Relaxed structures: P63mc MoN(11-20) on P-6m2 ZrTe(10-11)

2 cells of MoN(11-20) on 6 of ZrTe(10-11), with [1-100] along [10-1-2]; the film is strained by +2.2% and +0.7% in the plane and −1.4% along its normal. The learned potential PET-MAD placed the film on the substrate, for up to three pairs of terminations. DFT then relaxed up to 6 Å on each side of the interface, with the rest of the substrate held and the rest of the film rigid, and the same atoms of each slab alone.

The interface (80 Mo, 80 N, 30 Te and 30 Zr atoms), relaxed in r2SCAN+rVV10:
220
Lattice="0 10.149 0 -11.3561 0 0 0 0 40.32" pbc="T T F"
Te -9.466 3.917 7.073
Te -5.681 3.917 7.073
Te -1.895 3.917 7.073
Te -7.573 8.992 7.073
Te -3.788 8.992 7.073
Te -0.003 8.992 7.073
Zr -7.571 1.85 7.823
Zr -3.785 1.85 7.823
Zr 0 1.85 7.823
Zr -9.464 6.924 7.823
Zr -5.678 6.924 7.823
Zr -1.893 6.924 7.823
Te -9.463 0.879 9.746
Te -5.677 0.879 9.746
Te -1.892 0.879 9.746
Te -7.57 5.954 9.746
Te -3.785 5.954 9.746
Te 0.001 5.954 9.746
Zr -9.463 3.757 10.059
Zr -5.677 3.757 10.059
Zr -1.892 3.757 10.059
Zr -7.57 8.832 10.059
Zr -3.784 8.832 10.059
Zr 0.001 8.832 10.059
Te -7.571 3.023 12.221
Te -3.785 3.023 12.221
Te 0 3.023 12.221
Te -9.463 8.098 12.221
Te -5.678 8.098 12.221
Te -1.893 8.098 12.221
Zr -9.463 0.839 12.638
Zr -5.678 0.839 12.638
Zr -1.893 0.839 12.638
Zr -7.571 5.913 12.638
Zr -3.785 5.913 12.638
Zr 0 5.913 12.638
Te -7.582 0.12 14.698
Te -5.68 5.126 14.743
Te -1.884 5.155 14.721
Te -11.333 0.144 14.76
Te -3.797 0.146 14.768
Te -9.474 5.124 14.751
Zr -1.873 8.111 14.98
Zr -9.382 8.049 15.114
Zr -5.742 8.07 15.087
Zr -7.585 2.923 15.203
Zr -3.767 2.994 15.222
Zr -0.02 2.972 15.281
Te -3.716 7.381 16.882
Te -0.068 7.364 16.941
Te -7.539 7 17.197
Te -5.666 2.296 17.409
Te -9.477 2.192 17.49
Te -1.971 2.402 17.489
Zr -7.357 10.065 17.614
Zr -0.363 0.012 17.811
Zr -9.694 5.109 17.82
Zr -5.278 5.117 17.815
Zr -1.937 5.279 17.78
Zr -3.802 10.1 17.847
N -2.088 9.418 19.184
N -10.624 6.092 19.419
N -5.042 6.232 19.499
Mo -3.424 7.592 19.536
Mo -9.119 7.67 19.457
Mo -0.627 7.848 19.541
Mo -6.217 8.042 19.472
N -7.871 9.436 19.465
Mo -0.552 0.009 20.645
Mo -3.348 5.289 20.553
Mo -6.218 0.059 20.674
N -7.612 6.916 20.719
N -7.583 1.746 20.843
N -10.449 3.654 20.837
N -4.775 3.7 20.797
Mo -0.534 5.053 20.837
Mo -9.098 5.423 20.757
N -1.942 6.877 20.833
N -10.453 8.625 20.779
N -4.76 8.67 20.815
Mo -9.038 0.322 20.901
Mo -3.352 0.33 20.865
N -1.899 1.706 20.859
Mo -6.209 5.122 20.917
Mo -6.247 2.836 22.016
Mo -0.581 2.803 22.021
N -10.648 1.027 22.089
N -4.946 1.035 22.101
Mo -9.085 2.587 22.104
Mo -3.396 2.578 22.109
N -7.797 4.363 22.095
N -2.141 4.367 22.074
Mo -9.133 7.694 22.132
N -10.597 6.117 22.165
N -4.982 6.148 22.227
Mo -3.469 7.658 22.192
Mo -0.629 7.833 22.242
Mo -6.299 7.873 22.176
N -7.783 9.437 22.179
N -2.113 9.377 22.17
Mo -9.144 0.298 23.509
Mo -3.465 0.285 23.533
N -1.918 1.838 23.545
N -4.799 3.555 23.546
Mo -6.3 5.09 23.539
Mo -0.627 5.087 23.485
Mo -6.295 0.032 23.616
Mo -0.615 0.018 23.582
N -7.58 1.842 23.55
N -10.493 3.555 23.553
Mo -9.13 5.373 23.594
Mo -3.458 5.382 23.614
N -7.628 6.898 23.561
N -1.947 6.886 23.603
N -10.421 8.648 23.576
N -4.763 8.649 23.583
Mo -3.439 2.546 24.912
Mo -9.119 2.56 24.901
Mo -6.278 7.923 24.944
N -10.666 1.038 24.971
N -4.988 1.038 24.971
Mo -6.257 2.846 25.021
Mo -0.579 2.846 25.021
N -7.825 4.358 24.96
N -2.147 4.358 24.96
N -10.666 6.112 24.96
N -4.988 6.112 24.96
Mo -9.094 7.624 25.016
Mo -3.416 7.624 25.016
Mo -0.591 7.923 24.953
N -7.825 9.433 24.969
N -2.147 9.433 24.969
Mo -6.357 0.005 26.38
Mo -0.679 0.005 26.38
Mo -9.194 0.318 26.377
Mo -3.516 0.318 26.377
N -7.646 1.814 26.378
N -1.968 1.814 26.378
N -10.4 3.577 26.377
N -4.722 3.577 26.377
Mo -6.302 5.094 26.38
Mo -0.624 5.094 26.38
Mo -9.14 5.379 26.377
Mo -3.462 5.379 26.377
N -7.562 6.894 26.378
N -1.884 6.894 26.378
N -10.482 8.654 26.378
N -4.804 8.654 26.378
Mo -6.257 2.845 27.738
Mo -0.579 2.845 27.738
Mo -9.095 7.624 27.737
Mo -3.417 7.624 27.737
N -10.666 1.038 27.787
N -4.988 1.038 27.787
Mo -9.094 2.55 27.843
Mo -3.416 2.55 27.843
N -7.825 4.359 27.797
N -2.147 4.359 27.797
N -10.666 6.112 27.799
N -4.988 6.112 27.799
Mo -6.257 7.92 27.849
Mo -0.579 7.92 27.849
N -7.825 9.433 27.788
N -2.147 9.433 27.788
Mo -6.297 0.05 29.19
Mo -0.619 0.05 29.19
Mo -9.162 0.318 29.22
Mo -3.484 0.318 29.22
N -7.588 1.829 29.197
N -1.91 1.829 29.197
N -10.493 3.552 29.205
N -4.815 3.552 29.205
Mo -6.336 5.072 29.227
Mo -0.658 5.072 29.227
Mo -9.148 5.344 29.194
Mo -3.47 5.344 29.194
N -7.638 6.9 29.207
N -1.96 6.9 29.207
N -10.43 8.644 29.206
N -4.752 8.644 29.206
Mo -9.094 2.561 30.644
Mo -3.416 2.561 30.644
N -10.632 6.13 30.57
N -4.954 6.13 30.57
Mo -9.104 7.686 30.621
Mo -3.426 7.686 30.621
Mo -6.26 7.86 30.59
Mo -0.582 7.86 30.59
N -7.795 9.415 30.57
N -2.116 9.415 30.57
N -10.619 1.058 30.707
N -4.941 1.058 30.707
N -7.79 4.348 30.7
N -2.112 4.348 30.7
Mo -6.256 2.852 30.778
Mo -0.578 2.852 30.778
Mo -6.38 0.029 31.904
Mo -0.702 0.029 31.904
Mo -9.009 0.193 31.91
Mo -3.331 0.193 31.91
N -7.608 1.731 31.908
N -1.929 1.731 31.908
N -10.461 3.669 31.922
N -4.782 3.669 31.922
Mo -6.188 5.216 31.907
Mo -0.51 5.216 31.907
Mo -9.235 5.362 31.918
Mo -3.557 5.362 31.918
N -7.641 6.821 32.074
N -1.963 6.821 32.074
N -10.475 8.732 32.07
N -4.797 8.732 32.07
Mo -9.19 7.63 33.189
Mo -3.511 7.63 33.189
Mo -6.353 7.928 33.197
Mo -0.675 7.928 33.197
N -10.635 6.233 33.296
N -4.957 6.233 33.296
N -7.785 9.334 33.293
N -2.107 9.334 33.293

The strained slab of P63mc MoN(11-20) alone (80 Mo and 80 N atoms), relaxed in r2SCAN+rVV10:
160
Lattice="0 10.149 0 -11.3561 0 0 0 0 26.88" pbc="T T F"
N -10.822 6.177 6.524
N -5.144 6.177 6.524
N -7.979 9.248 6.528
N -2.301 9.248 6.528
Mo -9.44 7.559 6.612
Mo -3.761 7.559 6.612
Mo -6.593 7.894 6.612
Mo -0.915 7.894 6.612
Mo -9.401 5.331 7.849
Mo -3.723 5.331 7.849
N -7.844 6.764 7.775
N -2.166 6.764 7.775
N -10.683 8.659 7.791
N -5.005 8.659 7.792
Mo -9.25 0.191 7.919
Mo -3.572 0.191 7.919
N -7.848 1.685 7.902
N -2.17 1.685 7.902
N -10.704 3.584 7.891
N -5.026 3.584 7.891
Mo -6.423 5.081 7.911
Mo -0.745 5.081 7.911
Mo -6.552 10.101 7.873
Mo -0.874 10.101 7.873
N -10.856 0.997 9.14
N -5.178 0.997 9.14
Mo -6.492 2.771 9.055
Mo -0.813 2.771 9.055
N -8.027 4.289 9.141
N -2.349 4.289 9.141
Mo -9.319 2.515 9.186
Mo -3.641 2.515 9.186
N -10.854 6.067 9.226
N -5.176 6.067 9.226
Mo -9.353 7.614 9.176
Mo -3.675 7.614 9.176
Mo -6.51 7.79 9.203
Mo -0.832 7.79 9.203
N -8.015 9.346 9.222
N -2.337 9.346 9.222
Mo -9.365 0.241 10.57
Mo -3.687 0.241 10.57
N -7.815 1.774 10.604
N -2.137 1.774 10.604
N -10.728 3.49 10.604
N -5.05 3.49 10.604
Mo -6.525 5.013 10.568
Mo -0.847 5.013 10.568
Mo -9.347 5.293 10.611
Mo -3.669 5.293 10.611
N -7.85 6.847 10.617
N -2.172 6.847 10.617
N -10.652 8.574 10.616
N -4.974 8.574 10.616
Mo -6.512 10.131 10.614
Mo -0.834 10.131 10.614
N -10.889 0.977 12.031
N -5.211 0.977 12.031
Mo -9.339 2.492 11.961
Mo -3.661 2.492 11.961
N -8.047 4.297 12.02
N -2.369 4.297 12.02
N -10.888 6.052 12.02
N -5.21 6.052 12.02
Mo -6.496 7.874 12.031
Mo -0.818 7.874 12.031
N -8.047 9.372 12.029
N -2.369 9.372 12.029
Mo -6.48 2.785 12.081
Mo -0.801 2.785 12.081
Mo -9.317 7.563 12.075
Mo -3.639 7.563 12.075
Mo -9.417 0.257 13.437
Mo -3.739 0.257 13.437
N -7.869 1.754 13.438
N -2.19 1.754 13.438
N -10.622 3.516 13.436
N -4.944 3.516 13.436
Mo -6.525 5.033 13.44
Mo -0.846 5.033 13.44
Mo -9.363 5.318 13.437
Mo -3.685 5.318 13.437
N -7.785 6.834 13.438
N -2.107 6.834 13.438
N -10.704 8.593 13.438
N -5.026 8.593 13.438
Mo -6.579 10.093 13.44
Mo -0.901 10.093 13.44
N -10.888 0.977 14.847
N -5.21 0.977 14.847
Mo -6.479 2.784 14.798
Mo -0.801 2.784 14.798
Mo -9.317 7.563 14.796
Mo -3.639 7.563 14.796
N -8.047 9.372 14.847
N -2.369 9.372 14.847
Mo -9.317 2.489 14.903
Mo -3.639 2.489 14.903
N -8.047 4.298 14.856
N -2.369 4.298 14.856
N -10.889 6.052 14.858
N -5.211 6.052 14.858
Mo -6.48 7.86 14.908
Mo -0.801 7.86 14.908
Mo -6.52 10.138 16.25
Mo -0.842 10.138 16.25
Mo -9.385 0.257 16.28
Mo -3.707 0.257 16.28
N -7.811 1.768 16.257
N -2.133 1.768 16.257
N -10.716 3.491 16.264
N -5.038 3.491 16.264
Mo -6.559 5.011 16.287
Mo -0.881 5.011 16.287
Mo -9.37 5.283 16.253
Mo -3.692 5.283 16.253
N -7.86 6.84 16.267
N -2.182 6.84 16.267
N -10.652 8.583 16.266
N -4.974 8.583 16.266
N -10.854 6.069 17.629
N -5.176 6.069 17.629
N -8.017 9.354 17.629
N -2.339 9.354 17.629
Mo -9.317 2.5 17.703
Mo -3.639 2.5 17.703
Mo -9.326 7.625 17.681
Mo -3.648 7.625 17.681
Mo -6.483 7.8 17.65
Mo -0.805 7.8 17.65
N -10.842 0.998 17.767
N -5.164 0.998 17.767
Mo -6.479 2.791 17.837
Mo -0.8 2.791 17.837
N -8.012 4.287 17.76
N -2.334 4.287 17.76
Mo -9.231 0.133 18.97
Mo -3.553 0.133 18.97
N -7.83 1.67 18.968
N -2.152 1.67 18.968
N -10.683 3.608 18.982
N -5.005 3.608 18.982
Mo -6.41 5.156 18.966
Mo -0.732 5.156 18.966
Mo -9.458 5.301 18.978
Mo -3.779 5.301 18.978
Mo -6.603 10.118 18.964
Mo -0.925 10.118 18.964
N -7.863 6.76 19.133
N -2.185 6.76 19.133
N -10.698 8.671 19.13
N -5.02 8.671 19.13
Mo -9.412 7.569 20.248
Mo -3.734 7.569 20.248
Mo -6.575 7.867 20.257
Mo -0.897 7.867 20.257
N -10.857 6.172 20.356
N -5.179 6.172 20.356
N -8.007 9.274 20.353
N -2.329 9.274 20.353
